Relaxed structures from a DFT study of F on O's site in amorphous In-Zn oxide (In:Zn = 2:1)

They can include metastable forms and reference structures, such as a clean host or a free molecule. Learned potentials proposed many of the starting structures, and made any amorphous part.

A periodic cell (FIn48O95Zn24, charge +1), relaxed in r2SCAN:
168
Lattice="13.0828 0 0 0 13.0828 0 0 0 13.0828" pbc="T T T"
In 8.313 7.7 0.011
Zn 9.696 3.704 0.177
O 4.971 11.427 0.246
O 10.521 1.9 0.428
O 6.081 7.945 0.386
O 5.45 1.168 0.634
O 0.333 2.948 0.586
O 0.134 7.833 0.593
O 3.276 8.913 0.806
O 3.047 3.238 0.867
O 11.025 4.987 0.928
O 8.107 9.677 0.981
O 0.416 11.089 1
O 8.208 13.037 1.001
O 2.288 0.15 1.058
O 10.351 7.837 1.149
In 6.023 9.94 1.142
O 10.725 10.731 1.097
O 8.134 2.971 1.21
O 5.403 5.296 1.266
Zn 4.211 12.888 1.437
Zn 1.768 1.919 1.593
O 8.034 6.318 1.658
O 1.205 5.342 1.882
In 3.371 5.101 1.999
In 6.968 1.201 2.104
In 12.662 4.044 2.236
In 7.099 4.404 2.214
Zn 10.091 1.604 2.313
Zn 1.802 11.784 2.301
Zn 0.376 7.118 2.398
In 5.866 7.153 2.374
In 10.068 6.193 2.483
In 9.713 9.424 2.462
In 12.002 11.542 2.458
O 3.456 10.929 2.684
O 3.87 6.944 3.036
In 3.05 8.858 2.979
O 11.168 3.017 3.121
O 6.033 9.192 3.101
O 5.117 0.116 3.22
O 11.112 0.118 3.308
O 0.954 2.25 3.377
O 12.077 5.999 3.406
O 6.29 2.767 3.489
O 1.053 8.551 3.474
O 8.606 1.153 3.674
O 3.656 3.889 3.703
O 8.667 10.858 3.661
O 9.062 4.845 3.841
O 0.515 11.977 3.773
O 6.364 5.718 3.859
O 11.387 9.915 3.856
O 9.243 7.885 3.966
In 12.855 0.847 4.42
Zn 4.692 1.619 4.38
In 4.524 11.441 4.361
Zn 0.226 9.96 4.467
In 9.519 12.493 4.58
Zn 2.168 3.115 4.656
In 8.032 6.381 4.848
In 7.357 9.715 4.767
In 10.411 3.638 4.92
In 4.942 4.727 5.025
O 3.652 9.374 5.027
In 7.51 2.223 5.153
In 12.947 6.1 5.308
Zn 10.497 8.857 5.298
O 11.511 1.956 5.649
O 6.068 11.051 5.681
O 1.142 4.311 5.764
O 6.702 7.924 5.757
O 3.141 12.037 5.751
O 5.963 1.141 5.946
O 3.473 2.156 5.872
In 4.615 7.935 6.166
O 6.385 3.876 6.262
O 11.578 4.747 6.269
O 11.586 7.636 6.309
O 0.507 10.303 6.347
O 10.91 12.205 6.33
O 0.638 0.762 6.418
O 9.056 2.845 6.4
O 4.063 5.975 6.39
O 8.939 9.583 6.401
O 8.431 12.926 6.392
O 1.241 7.04 6.484
O 8.642 6.049 6.76
In 2.601 10.281 6.773
In 12.894 3.033 6.919
In 2.653 0.491 6.996
Zn 12.768 12.042 6.969
In 6.364 12.535 7.12
In 10.18 1.087 7.197
Zn 0.077 8.467 7.188
In 2.255 5.45 7.437
In 5.198 2.456 7.54
In 8.029 8.014 7.535
In 10.791 6.117 7.72
In 9.333 11.285 7.691
In 7.972 4.252 7.772
O 3.686 8.815 7.767
O 4.625 0.39 8.126
O 11.634 2.062 8.404
O 0.994 3.898 8.461
O 3.911 3.863 8.47
O 2.454 11.546 8.474
O 7.005 2.572 8.653
O 7.329 11.513 8.699
O 9.888 4.471 8.783
O 9.498 7.333 8.844
O 6.444 8.398 8.76
O 0.722 8.974 8.881
O 12.719 12.241 8.943
O 12.418 6.2 9.023
O 9.749 13.044 8.951
O 2.02 1.097 9.058
O 10.19 10.251 9.293
Zn 2.426 2.915 9.354
O 2.579 6.346 9.391
In 0 1.16 9.689
O 7.335 5.21 9.668
In 3.717 8.217 9.735
In 1.003 10.754 9.842
Zn 10.595 3.057 9.903
Zn 12.93 4.595 9.949
In 3.517 12.759 9.863
Zn 6.815 7.006 10.138
In 0.617 7.386 10.221
In 6.697 10.027 10.174
Zn 8.218 12.836 10.214
In 4.09 4.978 10.289
In 11.125 11.844 10.344
Zn 9.182 5.42 10.395
In 10.067 8.469 10.416
O 4.643 9.955 10.572
In 7.175 3.13 10.671
O 12.321 2.968 10.786
O 4.978 6.803 10.815
O 7.859 8.419 11.102
O 4.533 0.745 11.23
O 2.716 3.543 11.163
O 2.172 8.617 11.234
O 9.217 3.546 11.317
O 11.966 8.15 11.321
O 2.314 11.674 11.332
O 7.489 1.188 11.354
O 12.671 10.857 11.383
O 5.454 3.885 11.524
O 12.913 0.475 11.631
O 0.269 5.663 11.638
O 7.262 11.49 11.564
O 9.806 12.645 11.676
O 9.706 6.603 11.787
F 10.031 9.803 12.028
Zn 6.066 12.994 12.194
In 3.474 10.228 12.3
Zn 12.168 1.984 12.542
In 4.271 2.43 12.455
Zn 8.972 1.15 12.625
Zn 0.933 12.361 12.619
In 1.579 4.422 12.742
In 11.662 6.549 12.71
Zn 4.939 6.468 12.761
O 3.034 6.004 12.994
Zn 2.025 7.668 13.029
In 12.237 9.624 12.974
In 8.889 11.362 13.039

A periodic cell (FIn48O95Zn24, charge +1), relaxed in HSE06:
168
Lattice="13.0828 0 0 0 13.0828 0 0 0 13.0828" pbc="T T T"
In 8.311 7.695 0.021
Zn 9.686 3.708 0.174
O 4.987 11.402 0.265
O 10.526 1.912 0.419
O 6.083 7.944 0.404
O 5.46 1.173 0.633
O 0.341 2.987 0.592
O 0.099 7.859 0.598
O 3.248 8.937 0.805
O 3.057 3.252 0.857
O 11.018 5.008 0.93
O 8.113 9.687 0.97
O 0.397 11.117 0.993
O 8.203 13.036 0.973
O 2.307 0.159 1.077
O 10.726 10.72 1.096
O 8.128 2.99 1.222
O 10.312 7.827 1.163
In 6.044 9.931 1.151
O 5.392 5.301 1.275
Zn 4.232 12.883 1.441
Zn 1.773 1.938 1.595
O 8.025 6.303 1.657
O 1.202 5.354 1.906
In 3.364 5.117 2.008
In 6.991 1.215 2.081
In 12.647 4.081 2.217
In 7.072 4.407 2.204
Zn 10.124 1.615 2.316
Zn 1.798 11.783 2.299
Zn 0.364 7.141 2.407
In 5.874 7.148 2.38
In 10.055 6.192 2.488
In 9.711 9.424 2.457
In 11.993 11.536 2.458
O 3.44 10.919 2.718
O 3.884 6.964 3.019
In 3.06 8.86 2.992
O 11.191 3.036 3.129
O 6.064 9.18 3.095
O 5.118 0.099 3.229
O 11.118 0.112 3.314
O 0.975 2.222 3.389
O 12.072 6.015 3.416
O 6.302 2.752 3.478
O 1.073 8.567 3.469
O 8.609 1.148 3.665
O 3.658 3.939 3.721
O 8.684 10.842 3.679
O 11.394 9.903 3.84
O 0.501 11.976 3.765
O 9.091 4.865 3.865
O 6.375 5.716 3.864
O 9.233 7.884 3.961
In 12.866 0.845 4.419
Zn 4.718 1.606 4.383
In 4.513 11.442 4.372
Zn 0.237 9.971 4.465
In 9.515 12.494 4.57
Zn 2.175 3.125 4.653
In 8.037 6.386 4.849
In 7.355 9.714 4.769
In 10.42 3.635 4.925
In 4.946 4.753 5.04
In 7.513 2.222 5.14
O 3.666 9.368 5.053
In 12.924 6.083 5.318
Zn 10.494 8.846 5.285
O 11.528 1.959 5.648
O 6.075 11.063 5.661
O 1.128 4.3 5.77
O 6.701 7.93 5.762
O 3.173 12.029 5.794
O 3.483 2.143 5.855
O 5.987 1.145 5.96
In 4.627 7.948 6.2
O 6.38 3.871 6.253
O 11.569 4.741 6.281
O 11.576 7.625 6.316
O 10.906 12.203 6.325
O 0.647 0.739 6.404
O 9.057 2.827 6.38
O 4.055 5.994 6.39
O 8.934 9.576 6.4
O 0.533 10.296 6.352
O 8.435 12.907 6.379
O 1.214 7.017 6.482
O 8.626 6.05 6.759
In 2.615 10.286 6.799
In 12.887 3.036 6.926
In 2.656 0.508 6.981
Zn 12.771 12.036 6.969
In 6.356 12.529 7.11
In 10.193 1.068 7.18
Zn 0.082 8.465 7.187
In 2.243 5.46 7.431
In 5.211 2.451 7.536
In 8.047 8.01 7.531
In 10.796 6.116 7.732
In 9.31 11.282 7.672
In 7.974 4.254 7.763
O 3.683 8.812 7.793
O 4.617 0.402 8.124
O 11.639 2.04 8.392
O 3.923 3.837 8.467
O 0.99 3.908 8.451
O 2.455 11.537 8.505
O 7.009 2.59 8.644
O 7.307 11.51 8.682
O 9.881 4.47 8.77
O 9.504 7.328 8.842
O 6.481 8.404 8.753
O 0.688 8.981 8.897
O 9.743 13.024 8.925
O 1.997 1.108 9.04
O 12.406 6.198 9.043
O 12.706 12.236 8.953
O 10.139 10.229 9.276
Zn 2.414 2.926 9.351
O 2.586 6.325 9.376
In 13.068 1.144 9.698
O 7.334 5.21 9.656
In 3.69 8.185 9.752
Zn 10.588 3.058 9.885
In 0.999 10.755 9.851
In 3.48 12.797 9.858
Zn 12.954 4.598 9.965
Zn 6.797 7.005 10.13
In 0.582 7.399 10.228
In 6.7 10.015 10.172
Zn 8.213 12.824 10.198
In 4.103 4.954 10.266
In 11.095 11.794 10.303
Zn 9.171 5.415 10.393
In 10.042 8.455 10.423
O 4.669 9.864 10.611
In 7.18 3.124 10.656
O 12.304 2.965 10.765
O 4.965 6.769 10.813
O 7.852 8.406 11.116
O 2.715 3.565 11.16
O 2.15 8.59 11.225
O 4.5 0.731 11.251
O 7.498 1.187 11.332
O 9.203 3.546 11.309
O 11.941 8.161 11.328
O 2.332 11.644 11.333
O 12.649 10.87 11.361
O 5.452 3.847 11.494
O 7.265 11.486 11.543
O 13.012 0.526 11.651
O 0.264 5.676 11.657
O 9.822 12.627 11.656
O 9.7 6.6 11.793
F 10.02 9.812 12.014
Zn 6.075 13.004 12.187
In 3.501 10.218 12.299
Zn 12.19 2.006 12.54
In 4.274 2.43 12.457
Zn 8.994 1.134 12.602
Zn 0.993 12.391 12.637
In 1.595 4.441 12.744
In 11.649 6.57 12.717
Zn 4.914 6.491 12.77
O 3.018 6.022 13.03
Zn 2.003 7.687 13.038
In 12.245 9.656 12.961
In 8.889 11.364 13.023
